Relaxed structures: P63/mmc MnBi(10-10) on P4/mmm SrNb4O6(001)

2 cells of MnBi(10-10) on 3 of SrNb4O6(001), with [1-210] along [100]; the film is strained by +4.1% and −2.8% in the plane and −0.7% along its normal. The learned potential PET-MAD placed the film on the substrate, for up to three pairs of terminations. DFT then relaxed up to 6 Å on each side of the interface, with the rest of the substrate held and the rest of the film rigid, and the same atoms of each slab alone.

The interface (16 Bi, 16 Mn, 24 Nb, 36 O and 6 Sr atoms), relaxed in r2SCAN+rVV10:
98
Lattice="4.162 0 0 0 12.4861 0 0 0 44.8" pbc="T T F"
O 2.076 0.003 7.166
O 4.161 2.082 7.168
O 2.076 4.165 7.166
O 4.161 6.244 7.168
O 2.076 8.327 7.166
O 4.161 10.406 7.168
Nb 2.085 2.088 7.295
Nb 2.085 6.25 7.295
Nb 2.085 10.412 7.295
Nb 4.161 2.081 9.203
Nb 2.083 4.154 9.204
Nb 4.161 6.243 9.203
Nb 2.083 8.316 9.204
Nb 4.161 10.405 9.203
Nb 2.083 12.478 9.204
O 0.001 0.001 9.374
O 0.001 4.163 9.374
O 0.001 8.325 9.374
O 2.081 0 11.4
O 0 2.081 11.4
Nb 2.081 2.081 11.4
O 2.081 4.162 11.4
O 0 6.243 11.4
Nb 2.081 6.243 11.4
O 2.081 8.324 11.4
O 0 10.405 11.4
Nb 2.081 10.405 11.4
O 0 0 13.437
O 0 4.162 13.437
O 0 8.324 13.437
Nb 2.081 0 13.528
Nb 0 2.081 13.528
Nb 2.081 4.162 13.528
Nb 0 6.243 13.528
Nb 2.081 8.324 13.528
Nb 0 10.405 13.528
Nb 2.081 2.081 15.475
Nb 2.081 6.243 15.475
Nb 2.081 10.405 15.475
O 2.081 0 15.653
O 0 2.081 15.653
O 2.081 4.162 15.653
O 0 6.243 15.653
O 2.081 8.324 15.653
O 0 10.405 15.653
Sr 0.052 8.316 17.45
O 1.987 2.256 17.533
Sr 0.064 4.088 17.473
Sr 0.115 12.415 17.484
O 2.049 6.307 17.613
O 2.054 10.266 17.571
O 2.213 0.002 19.113
O 0.007 2.021 19.409
Nb 2.206 1.966 19.453
O 0.043 6.19 19.519
O 0.041 10.359 19.507
Nb 2.181 10.38 19.538
O 2.203 4.116 19.564
Nb 2.225 6.168 19.564
O 2.206 8.338 19.706
O 1.853 1.77 21.291
O 2.023 10.97 21.308
Sr 0.48 4.052 21.423
O 1.915 6.193 21.433
Sr 0.251 8.111 21.364
Sr 4.159 12.438 21.541
Bi 2.811 3.076 24.132
Bi 2.793 9.33 24.097
Mn 0.719 1.596 25.419
Mn 0.716 7.852 25.435
Mn 0.711 10.799 25.407
Mn 0.723 4.553 25.452
Bi 2.802 6.205 26.518
Bi 2.796 12.439 26.548
Bi 0.714 3.061 27.895
Bi 0.713 9.336 27.887
Mn 2.794 4.651 29.046
Mn 2.793 7.75 29.046
Mn 2.793 1.505 29.064
Mn 2.793 10.892 29.063
Bi 0.713 6.199 30.294
Bi 0.713 12.443 30.294
Bi 2.794 3.078 31.52
Bi 2.794 9.321 31.52
Mn 0.713 1.517 32.747
Mn 0.713 4.639 32.747
Mn 0.713 7.76 32.747
Mn 0.713 10.882 32.747
Bi 2.794 6.199 33.973
Bi 2.794 12.443 33.973
Bi 0.713 3.078 35.2
Bi 0.713 9.321 35.2
Mn 2.794 1.517 36.426
Mn 2.794 4.639 36.426
Mn 2.794 7.76 36.426
Mn 2.794 10.882 36.426
Bi 0.713 6.199 37.653
Bi 0.713 12.443 37.653

The strained slab of P63/mmc MnBi(10-10) alone (16 Bi and 16 Mn atoms), relaxed in r2SCAN+rVV10:
32
Lattice="4.162 0 0 0 12.4861 0 0 0 26.88" pbc="T T F"
Bi 2.792 3.077 6.665
Bi 2.792 9.319 6.665
Mn 0.711 1.605 7.962
Mn 0.711 4.548 7.961
Mn 0.711 7.848 7.962
Mn 0.711 10.791 7.961
Bi 2.792 6.198 9.047
Bi 2.792 12.441 9.047
Bi 0.712 3.077 10.423
Bi 0.712 9.32 10.423
Mn 2.793 1.501 11.582
Mn 2.793 4.654 11.583
Mn 2.793 7.744 11.582
Mn 2.793 10.897 11.583
Bi 0.712 6.2 12.827
Bi 0.712 12.443 12.827
Bi 2.793 3.078 14.053
Bi 2.793 9.321 14.053
Mn 0.712 1.517 15.28
Mn 0.712 4.639 15.28
Mn 0.712 7.76 15.28
Mn 0.712 10.882 15.28
Bi 2.793 6.2 16.506
Bi 2.793 12.443 16.506
Bi 0.712 3.078 17.733
Bi 0.712 9.321 17.733
Mn 2.793 1.517 18.959
Mn 2.793 4.639 18.959
Mn 2.793 7.76 18.959
Mn 2.793 10.882 18.959
Bi 0.712 6.2 20.186
Bi 0.712 12.443 20.186

The interface (16 Bi, 16 Mn, 24 Nb, 36 O and 6 Sr atoms), relaxed in r2SCAN+rVV10:
98
Lattice="4.162 0 0 0 12.4861 0 0 0 44.8" pbc="T T F"
O 2.052 2.064 7.084
O 2.052 6.226 7.084
O 2.052 10.388 7.084
Sr 0.02 0.005 7.436
Sr 0.02 4.167 7.436
Sr 0.02 8.329 7.436
Nb 2.083 2.081 9.026
O 4.159 2.083 9.025
O 2.088 4.158 9.025
Nb 2.083 6.243 9.026
O 4.159 6.245 9.025
O 2.088 8.32 9.025
Nb 2.083 10.405 9.026
O 4.159 10.407 9.025
O 2.088 12.482 9.025
O 2.071 2.074 10.976
O 2.071 6.236 10.976
O 2.071 10.398 10.976
Sr 0.006 0.004 11.201
Sr 0.006 4.167 11.201
Sr 0.006 8.329 11.201
O 2.081 0 12.916
O 0 2.081 12.916
O 2.081 4.162 12.916
O 0 6.243 12.916
O 2.081 8.324 12.916
O 0 10.405 12.916
Nb 2.081 2.081 13.094
Nb 2.081 6.243 13.094
Nb 2.081 10.405 13.094
Nb 2.081 0 15.04
Nb 0 2.081 15.04
Nb 2.081 4.162 15.04
Nb 0 6.243 15.04
Nb 2.081 8.324 15.04
Nb 0 10.405 15.04
O 0 0 15.132
O 0 4.162 15.132
O 0 8.324 15.132
O 2.081 4.165 17.147
O 2.081 12.484 17.146
O 0 2.081 17.16
Nb 2.081 2.081 17.159
O 0 6.246 17.162
Nb 2.081 6.248 17.174
O 2.081 8.324 17.16
O 0 10.402 17.162
Nb 2.081 10.4 17.174
O 0 0.002 19.193
O 0 4.161 19.194
O 0 8.324 19.211
Nb 2.081 0.001 19.304
Nb 0 2.081 19.349
Nb 2.081 4.16 19.305
Nb 0 6.241 19.349
Nb 2.081 8.324 19.33
Nb 0 10.408 19.349
O 2.081 0.019 21.315
Nb 2.081 2.082 21.291
O 2.081 4.144 21.317
Nb 2.081 6.24 21.334
Nb 2.081 10.409 21.335
O 0 2.081 21.369
O 0 6.227 21.363
O 2.081 8.325 21.375
O 0.001 10.422 21.364
Bi 2.089 5.331 24.249
Bi 2.09 11.357 24.246
Mn 0.009 0.426 25.453
Mn 0.009 3.778 25.458
Mn 0.009 6.741 25.57
Mn 0.009 9.951 25.569
Bi 2.089 2.101 26.554
Bi 2.09 8.347 26.637
Bi 0.006 5.198 27.981
Bi 0.006 11.496 27.979
Mn 2.087 0.572 29.132
Mn 2.087 3.635 29.132
Mn 2.087 9.906 29.15
Mn 2.087 6.789 29.15
Bi 0.006 2.104 30.384
Bi 0.006 8.347 30.384
Bi 2.087 5.226 31.61
Bi 2.087 11.469 31.61
Mn 0.006 0.543 32.837
Mn 0.006 3.665 32.837
Mn 0.006 6.786 32.837
Mn 0.006 9.908 32.837
Bi 2.087 2.104 34.063
Bi 2.087 8.347 34.063
Bi 0.006 5.226 35.29
Bi 0.006 11.469 35.29
Mn 2.087 0.543 36.516
Mn 2.087 3.665 36.516
Mn 2.087 6.786 36.516
Mn 2.087 9.908 36.516
Bi 0.006 2.104 37.742
Bi 0.006 8.347 37.742
